Relaxed structures from a DFT study of PtO(acac) adsorbed on Pt(111)

They can include metastable forms and reference structures, such as a clean host or a free molecule. Learned potentials proposed many of the starting structures, and made any amorphous part.

A slab (C5H7O3Pt77), relaxed in rev-vdW-DF2 with the first 38 atoms held:
92
Lattice="12.1874 0 0 -6.0937 10.5546 0 0 0 25" pbc="T T F"
Pt 0 0 6
Pt 4.811 0.555 6
Pt 9.622 1.111 6
Pt 2.245 1.667 6
Pt 7.056 2.222 6
Pt -0.321 2.777 6
Pt 4.49 3.333 6
Pt 9.301 3.889 6
Pt 1.924 4.444 6
Pt 6.735 5 6
Pt -0.641 5.555 6
Pt 4.169 6.111 6
Pt -3.207 6.666 6
Pt 1.604 7.222 6
Pt 6.414 7.777 6
Pt -0.962 8.333 6
Pt 3.849 8.888 6
Pt -3.528 9.444 6
Pt 1.283 9.999 6
Pt 3.207 0.37 8.283
Pt 8.018 0.926 8.283
Pt 0.641 1.481 8.283
Pt 5.452 2.037 8.283
Pt 10.263 2.592 8.283
Pt 2.886 3.148 8.283
Pt 7.697 3.703 8.283
Pt 0.321 4.259 8.283
Pt 5.132 4.814 8.283
Pt -2.245 5.37 8.283
Pt 2.566 5.925 8.283
Pt 7.377 6.481 8.283
Pt 0 7.036 8.283
Pt 4.811 7.592 8.283
Pt -2.566 8.147 8.283
Pt 2.245 8.703 8.283
Pt -5.132 9.258 8.283
Pt -0.321 9.814 8.283
Pt 4.49 10.369 8.283
Pt 1.607 0.189 10.526
Pt 6.431 0.746 10.543
Pt 11.217 1.3 10.537
Pt 8.665 2.397 10.539
Pt 1.275 2.963 10.535
Pt -1.297 4.078 10.538
Pt 0.952 5.749 10.528
Pt 5.788 6.279 10.533
Pt -1.609 6.854 10.533
Pt 3.205 7.422 10.542
Pt -4.157 7.968 10.518
Pt 0.638 8.534 10.535
Pt -1.918 9.647 10.528
Pt 3.874 1.886 10.588
Pt 6.101 3.518 10.59
Pt 3.527 4.619 10.554
Pt 8.318 5.175 10.578
Pt 5.428 9.073 10.564
Pt 2.906 10.158 10.612
Pt 4.095 6.208 12.719
Pt 0.01 0.042 12.805
Pt 4.815 0.533 12.838
Pt 2.23 1.669 12.822
Pt 7.089 2.219 12.842
Pt -0.329 2.796 12.838
Pt 1.876 4.465 12.806
Pt -0.663 5.572 12.839
Pt -3.18 6.681 12.841
Pt 1.548 7.241 12.818
Pt 6.471 7.804 12.751
Pt -0.967 8.347 12.835
Pt -3.512 9.461 12.828
Pt 9.626 1.136 12.861
Pt 4.483 3.28 12.931
Pt 9.316 3.897 12.853
Pt 6.789 5.023 12.942
Pt 1.268 10.018 12.859
Pt 3.841 8.912 13.07
O 4.484 3.833 14.81
Pt 5.208 5.582 14.984
C 3.965 8.65 15.24
O 6.025 7.414 15.512
H 3.581 9.637 15.534
C 5.39 8.51 15.565
H 1.318 8.818 15.615
H 11.868 0.076 15.659
C 3.086 7.581 15.78
H -4.977 9.58 15.944
O 3.454 6.408 16.034
C 6.132 9.693 16.108
H 1.023 7.125 16.161
C 1.704 7.983 16.218
H 5.941 9.743 17.195
H 1.763 8.311 17.271

A slab (C5H7O3Pt77), relaxed in rev-vdW-DF2 with the first 38 atoms held:
92
Lattice="12.1874 0 0 -6.0937 10.5546 0 0 0 25" pbc="T T F"
Pt 0 0 6
Pt 4.811 0.555 6
Pt 9.622 1.111 6
Pt 2.245 1.667 6
Pt 7.056 2.222 6
Pt -0.321 2.777 6
Pt 4.49 3.333 6
Pt 9.301 3.889 6
Pt 1.924 4.444 6
Pt 6.735 5 6
Pt -0.641 5.555 6
Pt 4.169 6.111 6
Pt -3.207 6.666 6
Pt 1.604 7.222 6
Pt 6.414 7.777 6
Pt -0.962 8.333 6
Pt 3.849 8.888 6
Pt -3.528 9.444 6
Pt 1.283 9.999 6
Pt 3.207 0.37 8.283
Pt 8.018 0.926 8.283
Pt 0.641 1.481 8.283
Pt 5.452 2.037 8.283
Pt 10.263 2.592 8.283
Pt 2.886 3.148 8.283
Pt 7.697 3.703 8.283
Pt 0.321 4.259 8.283
Pt 5.132 4.814 8.283
Pt -2.245 5.37 8.283
Pt 2.566 5.925 8.283
Pt 7.377 6.481 8.283
Pt 0 7.036 8.283
Pt 4.811 7.592 8.283
Pt -2.566 8.147 8.283
Pt 2.245 8.703 8.283
Pt -5.132 9.258 8.283
Pt -0.321 9.814 8.283
Pt 4.49 10.369 8.283
Pt 1.608 0.204 10.528
Pt 6.422 0.738 10.52
Pt 11.226 1.291 10.533
Pt 3.86 1.862 10.534
Pt 1.286 2.973 10.535
Pt 3.545 4.638 10.537
Pt 0.967 5.732 10.536
Pt -1.578 6.869 10.545
Pt 3.224 7.403 10.528
Pt -4.167 7.985 10.522
Pt 5.454 9.076 10.53
Pt 2.882 10.175 10.53
Pt 8.677 2.42 10.58
Pt 6.116 3.531 10.56
Pt -1.308 4.058 10.575
Pt 8.364 5.178 10.558
Pt 5.811 6.275 10.596
Pt 0.623 8.515 10.585
Pt -1.906 9.625 10.579
Pt -3.225 6.852 12.715
Pt 0.014 0.038 12.845
Pt 4.823 0.617 12.835
Pt 9.653 1.046 12.834
Pt 2.271 1.712 12.84
Pt 7.042 2.166 12.798
Pt -0.266 2.765 12.827
Pt 4.523 3.373 12.833
Pt 1.983 4.455 12.841
Pt -0.551 5.557 12.777
Pt 1.651 7.235 12.816
Pt 3.861 8.893 12.846
Pt -3.542 9.56 12.834
Pt 1.313 10.006 12.841
Pt 6.763 5.146 12.911
Pt 4.185 6.143 12.85
Pt 6.396 7.882 12.851
Pt 9.388 3.776 12.968
Pt -0.954 8.402 13.026
O 8.105 4.536 14.409
Pt -2.462 5.544 14.903
C -1.083 8.441 15.213
H -0.632 9.419 15.422
O -0.627 6.13 15.639
C -0.231 7.334 15.634
H -2.758 10.505 15.633
H 1.589 8.476 15.714
C -2.458 8.372 15.76
O -3.08 7.302 15.996
H 1.77 6.728 16.109
C 1.125 7.609 16.205
H -4.181 9.566 16.219
C -3.088 9.649 16.238
H 1.006 7.846 17.278
H -2.767 9.819 17.281

A slab (C5H7O3Pt77), relaxed in rev-vdW-DF2 with the first 38 atoms held:
92
Lattice="12.1874 0 0 -6.0937 10.5546 0 0 0 25" pbc="T T F"
Pt 0 0 6
Pt 4.811 0.555 6
Pt 9.622 1.111 6
Pt 2.245 1.667 6
Pt 7.056 2.222 6
Pt -0.321 2.777 6
Pt 4.49 3.333 6
Pt 9.301 3.889 6
Pt 1.924 4.444 6
Pt 6.735 5 6
Pt -0.641 5.555 6
Pt 4.169 6.111 6
Pt -3.207 6.666 6
Pt 1.604 7.222 6
Pt 6.414 7.777 6
Pt -0.962 8.333 6
Pt 3.849 8.888 6
Pt -3.528 9.444 6
Pt 1.283 9.999 6
Pt 3.207 0.37 8.283
Pt 8.018 0.926 8.283
Pt 0.641 1.481 8.283
Pt 5.452 2.037 8.283
Pt 10.263 2.592 8.283
Pt 2.886 3.148 8.283
Pt 7.697 3.703 8.283
Pt 0.321 4.259 8.283
Pt 5.132 4.814 8.283
Pt -2.245 5.37 8.283
Pt 2.566 5.925 8.283
Pt 7.377 6.481 8.283
Pt 0 7.036 8.283
Pt 4.811 7.592 8.283
Pt -2.566 8.147 8.283
Pt 2.245 8.703 8.283
Pt -5.132 9.258 8.283
Pt -0.321 9.814 8.283
Pt 4.49 10.369 8.283
Pt 11.231 1.312 10.525
Pt 3.852 1.831 10.521
Pt 8.667 2.395 10.529
Pt 1.29 2.978 10.527
Pt 6.107 3.499 10.535
Pt -1.277 4.085 10.532
Pt 3.546 4.647 10.546
Pt 0.976 5.752 10.538
Pt 5.8 6.304 10.547
Pt 0.675 8.503 10.533
Pt 5.474 9.084 10.549
Pt 2.901 10.18 10.528
Pt 1.617 0.179 10.558
Pt 6.403 0.711 10.561
Pt 8.321 5.169 10.571
Pt -1.607 6.842 10.55
Pt 3.256 7.383 10.607
Pt -4.141 7.975 10.564
Pt -1.919 9.62 10.578
Pt -0.012 0.109 12.834
Pt 9.647 1.139 12.849
Pt 2.224 1.723 12.804
Pt 7.112 2.167 12.823
Pt -0.308 2.822 12.841
Pt 4.467 3.284 12.757
Pt 9.353 3.879 12.828
Pt 1.958 4.477 12.831
Pt 6.772 4.893 12.822
Pt -0.579 5.56 12.844
Pt -3.121 6.666 12.827
Pt 6.417 7.962 12.794
Pt -0.875 8.316 12.816
Pt 4.889 0.543 12.887
Pt 4.237 6.214 12.936
Pt 1.654 7.23 12.864
Pt 3.856 8.968 12.859
Pt -3.483 9.496 12.941
Pt 1.343 9.986 12.853
O 5.633 5.576 14.428
Pt 7.158 6.682 14.94
O 4.361 0.837 15.062
C -3.509 9.76 15.067
H -4.584 9.712 15.3
C 3.176 0.543 15.363
H -0.73 8.958 15.501
C -2.832 8.615 15.689
O -3.422 7.498 15.819
H 1.319 1.486 15.929
H 2.789 2.508 16.143
C 2.381 1.493 16.214
C -1.463 8.702 16.285
H -1.196 7.738 16.732
H -1.406 9.505 17.036
H 2.441 1.152 17.264

A slab (C5H7O3Pt77), relaxed in rev-vdW-DF2 with the first 38 atoms held:
92
Lattice="12.1874 0 0 -6.0937 10.5546 0 0 0 25" pbc="T T F"
Pt 0 0 6
Pt 4.811 0.555 6
Pt 9.622 1.111 6
Pt 2.245 1.667 6
Pt 7.056 2.222 6
Pt -0.321 2.777 6
Pt 4.49 3.333 6
Pt 9.301 3.889 6
Pt 1.924 4.444 6
Pt 6.735 5 6
Pt -0.641 5.555 6
Pt 4.169 6.111 6
Pt -3.207 6.666 6
Pt 1.604 7.222 6
Pt 6.414 7.777 6
Pt -0.962 8.333 6
Pt 3.849 8.888 6
Pt -3.528 9.444 6
Pt 1.283 9.999 6
Pt 3.207 0.37 8.283
Pt 8.018 0.926 8.283
Pt 0.641 1.481 8.283
Pt 5.452 2.037 8.283
Pt 10.263 2.592 8.283
Pt 2.886 3.148 8.283
Pt 7.697 3.703 8.283
Pt 0.321 4.259 8.283
Pt 5.132 4.814 8.283
Pt -2.245 5.37 8.283
Pt 2.566 5.925 8.283
Pt 7.377 6.481 8.283
Pt 0 7.036 8.283
Pt 4.811 7.592 8.283
Pt -2.566 8.147 8.283
Pt 2.245 8.703 8.283
Pt -5.132 9.258 8.283
Pt -0.321 9.814 8.283
Pt 4.49 10.369 8.283
Pt 1.623 0.173 10.541
Pt 6.404 0.72 10.526
Pt 11.242 1.273 10.538
Pt 8.674 2.395 10.531
Pt 1.285 2.945 10.529
Pt 6.101 3.512 10.549
Pt -1.272 4.069 10.529
Pt 3.521 4.603 10.511
Pt -1.629 6.835 10.541
Pt 3.158 7.421 10.487
Pt -1.932 9.611 10.542
Pt 2.879 10.188 10.52
Pt 3.875 1.875 10.613
Pt 8.319 5.161 10.606
Pt 0.956 5.76 10.589
Pt 5.793 6.28 10.556
Pt -4.195 7.944 10.596
Pt 0.631 8.485 10.597
Pt 5.473 9.036 10.557
Pt 4.018 6.171 12.609
Pt 4.819 0.505 12.849
Pt 9.662 1.082 12.835
Pt 2.249 1.628 12.85
Pt 7.109 2.139 12.799
Pt -0.293 2.748 12.835
Pt 1.906 4.391 12.806
Pt 3.849 8.926 12.765
Pt 1.272 9.99 12.829
Pt -6.066 10.514 12.833
Pt 4.518 3.303 12.921
Pt 9.393 3.82 12.851
Pt 6.907 4.9 12.898
Pt -0.647 5.529 12.852
Pt -3.169 6.655 12.872
Pt -0.987 8.31 12.86
Pt -3.544 9.409 12.856
Pt 6.394 7.66 13.019
Pt 1.566 7.221 13.079
O 5.661 4.495 14.434
Pt 4.973 6.257 14.96
C 1.916 7.233 15.244
H 0.915 7.577 15.537
H 0.076 5.307 15.595
O 4.188 8.008 15.646
C 2.938 8.233 15.6
H 1.57 9.897 15.604
C 2.156 5.861 15.739
O 3.294 5.354 15.941
H 3.275 10.313 16.001
H 1.182 3.989 16.128
C 2.483 9.563 16.119
C 0.968 5.063 16.192
H 0.763 5.32 17.246
H 2.251 9.453 17.193

A slab (C5H7O3Pt77), relaxed in rev-vdW-DF2 with the first 38 atoms held:
92
Lattice="12.1874 0 0 -6.0937 10.5546 0 0 0 25" pbc="T T F"
Pt 0 0 6
Pt 4.811 0.555 6
Pt 9.622 1.111 6
Pt 2.245 1.667 6
Pt 7.056 2.222 6
Pt -0.321 2.777 6
Pt 4.49 3.333 6
Pt 9.301 3.889 6
Pt 1.924 4.444 6
Pt 6.735 5 6
Pt -0.641 5.555 6
Pt 4.169 6.111 6
Pt -3.207 6.666 6
Pt 1.604 7.222 6
Pt 6.414 7.777 6
Pt -0.962 8.333 6
Pt 3.849 8.888 6
Pt -3.528 9.444 6
Pt 1.283 9.999 6
Pt 3.207 0.37 8.283
Pt 8.018 0.926 8.283
Pt 0.641 1.481 8.283
Pt 5.452 2.037 8.283
Pt 10.263 2.592 8.283
Pt 2.886 3.148 8.283
Pt 7.697 3.703 8.283
Pt 0.321 4.259 8.283
Pt 5.132 4.814 8.283
Pt -2.245 5.37 8.283
Pt 2.566 5.925 8.283
Pt 7.377 6.481 8.283
Pt 0 7.036 8.283
Pt 4.811 7.592 8.283
Pt -2.566 8.147 8.283
Pt 2.245 8.703 8.283
Pt -5.132 9.258 8.283
Pt -0.321 9.814 8.283
Pt 4.49 10.369 8.283
Pt 1.614 0.177 10.53
Pt 11.236 1.287 10.518
Pt 3.848 1.842 10.518
Pt 8.66 2.408 10.537
Pt 1.283 2.96 10.532
Pt 3.528 4.624 10.536
Pt 0.967 5.731 10.533
Pt 3.225 7.394 10.521
Pt -4.157 7.951 10.538
Pt 5.46 9.063 10.521
Pt 6.426 0.733 10.56
Pt 6.092 3.523 10.556
Pt -1.3 4.071 10.561
Pt 8.344 5.175 10.583
Pt 5.8 6.266 10.589
Pt -1.572 6.862 10.571
Pt 0.658 8.525 10.581
Pt -1.906 9.602 10.554
Pt 2.867 10.168 10.57
Pt 4.754 0.567 12.798
Pt 9.694 1.094 12.776
Pt 2.24 1.667 12.836
Pt 7.014 2.148 12.773
Pt -0.271 2.754 12.841
Pt 4.462 3.324 12.813
Pt 1.936 4.43 12.846
Pt -0.597 5.533 12.841
Pt 4.155 6.111 12.84
Pt -3.174 6.673 12.816
Pt 1.647 7.181 12.818
Pt 6.433 7.816 12.836
Pt 3.896 8.86 12.815
Pt -3.534 9.451 12.832
Pt -6.068 10.546 12.835
Pt 9.39 3.851 12.882
Pt 6.705 5.079 12.92
Pt -0.939 8.337 12.909
Pt 1.335 9.971 12.981
O 7.03 4.691 14.824
H 6.34 0.492 15.048
Pt 7.876 3.035 15.05
O -0.687 8.426 15.069
C 0.958 10.189 15.062
C 8.35 0.055 15.606
O 8.716 1.271 15.665
C 0.208 9.051 15.672
H 3.053 8.597 15.778
H 4.263 9.917 15.806
C 3.257 9.617 16.128
C 0.403 8.694 17.119
H 1.219 7.957 17.197
H 3.243 9.636 17.231
H -0.511 8.227 17.503
H 0.677 9.569 17.724
